Relaxed crystal structures

Ti3PbH (Pm-3m), relaxed in PBEsol:
{"group": "Pm-3m", "cell": {"a": 4.164}, "sites": [["Ti", "3c", 0, 0.5, 0.5], ["Pb", "1a", 0, 0, 0], ["H", "1b", 0.5, 0.5, 0.5]]}

Ti3HgO (Pm-3m), relaxed in PBEsol:
{"group": "Pm-3m", "cell": {"a": 4.12}, "sites": [["Ti", "3c", 0, 0.5, 0.5], ["Hg", "1a", 0, 0, 0], ["O", "1b", 0.5, 0.5, 0.5]]}

Ti3HgN (Pm-3m), relaxed in PBEsol:
{"group": "Pm-3m", "cell": {"a": 4.128}, "sites": [["Ti", "3c", 0, 0.5, 0.5], ["Hg", "1a", 0, 0, 0], ["N", "1b", 0.5, 0.5, 0.5]]}
